Relaxed structures: P42/mnm IrO2(100) on Pnma YScO3(100)

3 cells of IrO2(100) on 1 of YScO3(100), with [01-1] along [001]; the film is strained by +1.9% and −1.0% in the plane and −0.3% along its normal. The learned potential PET-MAD placed the film on the substrate, for up to three pairs of terminations. DFT then relaxed up to 6 Å on each side of the interface, with the rest of the substrate held and the rest of the film rigid, and the same atoms of each slab alone.

The strained slab of P42/mnm IrO2(100) alone (18 Ir and 36 O atoms), relaxed in r2SCAN+rVV10:
54
Lattice="5.4169 0 0 0 7.8883 0 0 0 26.88" pbc="T T F"
O 0.848 0.464 6.954
O 4.459 3.093 6.955
O 2.654 5.723 6.954
Ir 4.803 1.385 7.866
Ir 2.997 4.014 7.866
Ir 1.192 6.644 7.866
O 3.13 2.167 8.669
O 1.324 4.797 8.669
O 4.935 7.426 8.669
O 0.41 2.175 9.291
O 4.021 4.804 9.291
O 2.216 7.434 9.291
Ir 2.058 1.382 10.088
Ir 0.253 4.011 10.088
Ir 3.864 6.641 10.088
O 3.673 0.569 10.923
O 1.867 3.198 10.923
O 0.061 5.828 10.923
O 0.958 0.567 11.498
O 4.569 3.197 11.498
O 2.764 5.826 11.498
Ir 4.761 1.381 12.329
Ir 2.955 4.011 12.329
Ir 1.15 6.64 12.329
O 3.136 2.19 13.144
O 1.331 4.819 13.144
O 4.942 7.449 13.144
O 0.429 2.193 13.741
O 4.04 4.823 13.741
O 2.235 7.452 13.741
Ir 2.054 1.392 14.559
Ir 0.248 4.021 14.559
Ir 3.86 6.651 14.559
O 3.669 0.578 15.4
O 1.863 3.207 15.4
O 0.058 5.837 15.4
O 0.959 0.575 15.957
O 4.57 3.205 15.957
O 2.765 5.834 15.957
Ir 4.76 1.387 16.808
Ir 2.955 4.016 16.808
Ir 1.149 6.646 16.808
O 3.143 2.199 17.648
O 1.337 4.828 17.648
O 4.948 7.457 17.648
O 0.43 2.185 18.204
O 4.042 4.814 18.204
O 2.236 7.443 18.204
Ir 2.089 1.4 19.033
Ir 0.283 4.03 19.033
Ir 3.895 6.659 19.033
O 3.446 0.41 20.012
O 1.641 3.039 20.012
O 5.252 5.669 20.012
